Relaxed surfaces of CuNi3 (Pm-3m)

Miller indices refer to the conventional cell with roughly a = 3.5 Å. A slab's termination, or an adsorbate's site, needn't be the most stable one. Unless it was free, the lattice is the bulk crystal's, which may come from another functional.

A (111) slab (6 Cu and 18 Ni atoms, net moment 11.5 μB), relaxed in r2SCAN:
24
Lattice="4.9458 0 0 2.4729 4.2832 0 0 0 24.2355" pbc="T T F"
Cu 0 0 7.022
Ni 2.473 0.008 7.106
Ni 1.244 2.137 7.106
Ni 3.702 2.137 7.106
Ni 1.232 0.711 9.077
Ni 3.714 0.711 9.077
Ni 2.473 2.861 9.077
Cu 4.946 2.855 9.109
Cu 2.473 1.428 11.104
Ni 4.946 1.422 11.108
Ni 3.704 3.572 11.108
Ni 6.187 3.572 11.108
Cu 0 0 13.132
Ni 2.473 0.006 13.128
Ni 1.242 2.139 13.128
Ni 3.704 2.139 13.128
Cu 4.946 2.855 15.126
Ni 1.241 0.716 15.158
Ni 3.705 0.716 15.158
Ni 2.473 2.85 15.158
Ni 4.946 1.42 17.13
Ni 3.702 3.573 17.13
Ni 6.189 3.573 17.13
Cu 2.473 1.428 17.214

A (100) slab (3 Cu and 9 Ni atoms, net moment 5.5 μB), relaxed in r2SCAN with the first 4 atoms held:
12
Lattice="3.4972 0 0 0 3.4972 0 0 0 22.8829" pbc="T T F"
Cu 0 0 10.567
Ni 1.749 1.749 10.567
Ni 1.749 0 12.316
Ni 0 1.749 12.316
Cu 0 0 7.061
Ni 1.749 1.749 7.16
Ni 1.749 0 8.804
Ni 0 1.749 8.804
Cu 0 0 14.06
Ni 1.749 1.749 14.106
Ni 1.749 0 15.79
Ni 0 1.749 15.79

A (221) slab (18 Cu and 54 Ni atoms, net moment 34.5 μB), relaxed in r2SCAN:
72
Lattice="4.9458 0 0 0 14.8373 0 0 0 24.6315" pbc="T T F"
Ni 1.223 1.164 7.192
Ni 3.723 1.164 7.192
Cu 2.473 13.945 7.615
Cu 0 6.635 7.699
Ni 0 13.995 7.702
Ni 2.473 6.589 7.765
Ni 1.224 4.582 8.27
Ni 3.722 4.582 8.27
Ni 1.238 11.941 8.282
Ni 3.708 11.941 8.282
Cu 0 9.864 8.736
Ni 0 2.53 8.765
Cu 2.473 2.534 8.761
Ni 2.473 9.905 8.83
Ni 1.239 0.418 9.388
Ni 3.707 0.418 9.388
Ni 1.245 7.863 9.388
Ni 3.701 7.863 9.388
Ni 0 5.785 9.992
Cu 2.473 5.786 10.034
Cu 0 13.193 10.016
Ni 2.473 13.194 9.987
Ni 1.233 11.11 10.544
Ni 3.713 11.11 10.544
Ni 1.238 3.702 10.563
Ni 3.708 3.702 10.563
Cu 0 1.642 11.137
Ni 2.473 1.637 11.123
Ni 0 9.062 11.138
Cu 2.473 9.06 11.161
Ni 1.24 14.428 11.74
Ni 3.706 14.428 11.74
Ni 1.234 7.017 11.752
Ni 3.712 7.017 11.752
Cu 0 4.946 12.316
Ni 2.473 4.946 12.316
Ni 0 12.364 12.316
Cu 2.473 12.364 12.316
Ni 1.234 2.875 12.88
Ni 3.712 2.875 12.88
Ni 1.24 10.301 12.891
Ni 3.706 10.301 12.891
Ni 0 0.829 13.494
Cu 2.473 0.832 13.471
Cu 0 8.25 13.495
Ni 2.473 8.254 13.508
Ni 1.238 6.189 14.069
Ni 3.708 6.189 14.069
Ni 1.233 13.619 14.088
Ni 3.713 13.619 14.088
Ni 0 4.107 14.639
Cu 2.473 4.106 14.598
Cu 0 11.536 14.616
Ni 2.473 11.535 14.645
Ni 1.245 2.029 15.244
Ni 3.701 2.029 15.244
Ni 1.239 9.473 15.243
Ni 3.707 9.473 15.243
Ni 2.473 14.823 15.802
Cu 0 0.028 15.896
Ni 0 7.362 15.867
Cu 2.473 7.358 15.871
Ni 1.238 12.787 16.35
Ni 3.708 12.787 16.35
Ni 1.224 5.31 16.361
Ni 3.722 5.31 16.361
Cu 0 3.256 16.933
Ni 2.473 3.303 16.866
Ni 0 10.734 16.93
Cu 2.473 10.784 17.017
Ni 1.223 8.728 17.44
Ni 3.723 8.728 17.44

A (110) slab (10 Cu and 30 Ni atoms, net moment 18.6 μB), relaxed in r2SCAN:
40
Lattice="4.9458 0 0 0 6.9944 0 0 0 26.5044" pbc="T T F"
Ni 1.242 5.246 7.228
Ni 3.704 5.246 7.228
Ni 2.473 0.005 8.336
Cu 0 0.098 8.255
Cu 0 3.4 8.255
Ni 2.473 3.492 8.336
Ni 1.247 1.749 9.53
Ni 3.699 1.749 9.53
Ni 1.231 5.246 9.529
Ni 3.714 5.246 9.529
Ni 0 3.506 10.77
Cu 2.473 3.5 10.793
Ni 0 6.986 10.77
Cu 2.473 6.992 10.793
Ni 1.234 1.749 12.004
Ni 3.711 1.749 12.004
Ni 1.233 5.246 12.025
Ni 3.713 5.246 12.025
Cu 0 0 13.252
Ni 2.473 0 13.252
Cu 0 3.497 13.252
Ni 2.473 3.497 13.252
Ni 1.233 1.749 14.479
Ni 3.713 1.749 14.479
Ni 1.234 5.246 14.5
Ni 3.711 5.246 14.5
Ni 0 0.009 15.734
Cu 2.473 0.002 15.711
Ni 0 3.489 15.734
Cu 2.473 3.495 15.711
Ni 1.231 1.749 16.975
Ni 3.714 1.749 16.975
Ni 1.247 5.246 16.974
Ni 3.699 5.246 16.974
Ni 2.473 3.502 18.169
Cu 0 3.595 18.25
Cu 0 6.897 18.25
Ni 2.473 6.99 18.169
Ni 1.242 1.749 19.276
Ni 3.704 1.749 19.276
